Relaxed structures: P21/c NdS2(100) on P21/c NdSe2(100)

1 cell of NdS2(100) on 1 of NdSe2(100), with [010] along [010]; the film is strained by +4.5% and +3.7% in the plane and −2.9% along its normal. The learned potential PET-MAD placed the film on the substrate, for up to three pairs of terminations. DFT then relaxed up to 6 Å on each side of the interface, with the rest of the substrate held and the rest of the film rigid, and the same atoms of each slab alone.

The interface (24 Nd, 24 S and 24 Se atoms), relaxed in r2SCAN+rVV10:
72
Lattice="4.1841 0 0 0 8.4023 0 0 0 61.44" pbc="T T F"
Se 1.005 3.106 6.945
Se 1.088 7.308 6.948
Nd 3.012 1.033 7.821
Nd 3.265 5.233 7.823
Se 0.762 0.947 10.159
Se 2.856 3.174 10.191
Se 1.33 5.15 10.16
Se 3.421 7.375 10.19
Nd 0.924 3.096 12.557
Nd 1.168 7.298 12.557
Se 3.11 1.014 13.35
Se 3.167 5.215 13.35
Se 1.018 3.115 15.589
Se 1.075 7.316 15.589
Nd 3.016 1.033 16.382
Nd 3.26 5.234 16.382
Se 0.757 0.962 18.694
Se 2.849 3.186 18.731
Se 1.335 5.163 18.694
Se 3.427 7.387 18.731
Nd 0.924 3.114 21.044
Nd 1.168 7.315 21.044
Se 3.11 1.032 21.837
Se 3.167 5.233 21.837
Se 1.018 3.133 24.075
Se 1.075 7.334 24.075
Nd 3.016 1.051 24.868
Nd 3.26 5.252 24.868
Se 0.741 0.978 27.189
Se 2.85 3.206 27.226
Se 1.35 5.179 27.189
Se 3.425 7.407 27.226
Nd 0.952 3.14 29.565
Nd 1.137 7.341 29.566
Se 3.102 1.055 30.294
Se 3.172 5.256 30.295
S 1.14 3.169 32.484
S 0.949 7.372 32.484
Nd 2.859 0.966 33.247
Nd 3.417 5.167 33.248
S 0.597 1.17 35.384
S 1.494 5.371 35.383
S 3.564 2.922 35.455
S 2.711 7.124 35.454
Nd 1.276 3.117 37.612
Nd 0.816 7.318 37.614
S 3.04 0.934 38.301
S 3.234 5.136 38.301
S 1.135 3.069 40.441
S 0.956 7.27 40.443
Nd 2.906 0.892 41.13
Nd 3.367 5.093 41.129
S 0.631 1.157 43.279
S 3.56 2.852 43.328
S 1.464 5.356 43.282
S 2.718 7.052 43.33
Nd 1.276 3.119 45.479
Nd 0.816 7.321 45.481
S 3.04 0.936 46.168
S 3.234 5.139 46.168
S 1.135 3.072 48.308
S 0.956 7.273 48.31
Nd 2.906 0.895 48.997
Nd 3.367 5.096 48.996
S 0.617 1.084 51.217
S 1.476 5.284 51.218
S 3.61 2.83 51.275
S 2.666 7.028 51.278
Nd 1.42 3.073 53.425
Nd 0.669 7.275 53.428
S 2.834 0.714 54.256
S 3.444 4.916 54.257

The strained slab of P21/c NdS2(100) alone (12 Nd and 24 S atoms), relaxed in r2SCAN+rVV10:
36
Lattice="4.1841 0 0 0 8.4023 0 0 0 35.84" pbc="T T F"
S 1.541 3.374 7.013
S 0.546 7.575 7.012
Nd 2.589 0.854 7.903
Nd 3.682 5.056 7.903
S 0.504 1.148 9.998
S 1.583 5.349 9.998
S 3.543 2.932 10.08
S 2.73 7.133 10.08
Nd 1.275 3.122 12.226
Nd 0.816 7.323 12.227
S 3.04 0.939 12.915
S 3.234 5.142 12.914
S 1.135 3.074 15.055
S 0.956 7.275 15.057
Nd 2.906 0.898 15.743
Nd 3.367 5.099 15.743
S 0.63 1.162 17.893
S 3.56 2.857 17.942
S 1.464 5.361 17.895
S 2.717 7.057 17.944
Nd 1.275 3.125 20.093
Nd 0.816 7.326 20.094
S 3.04 0.942 20.782
S 3.234 5.144 20.782
S 1.135 3.077 22.922
S 0.956 7.278 22.924
Nd 2.906 0.9 23.61
Nd 3.367 5.101 23.61
S 0.617 1.089 25.831
S 1.476 5.289 25.832
S 3.61 2.835 25.889
S 2.666 7.033 25.891
Nd 1.419 3.079 28.038
Nd 0.669 7.28 28.042
S 2.834 0.72 28.87
S 3.443 4.921 28.87
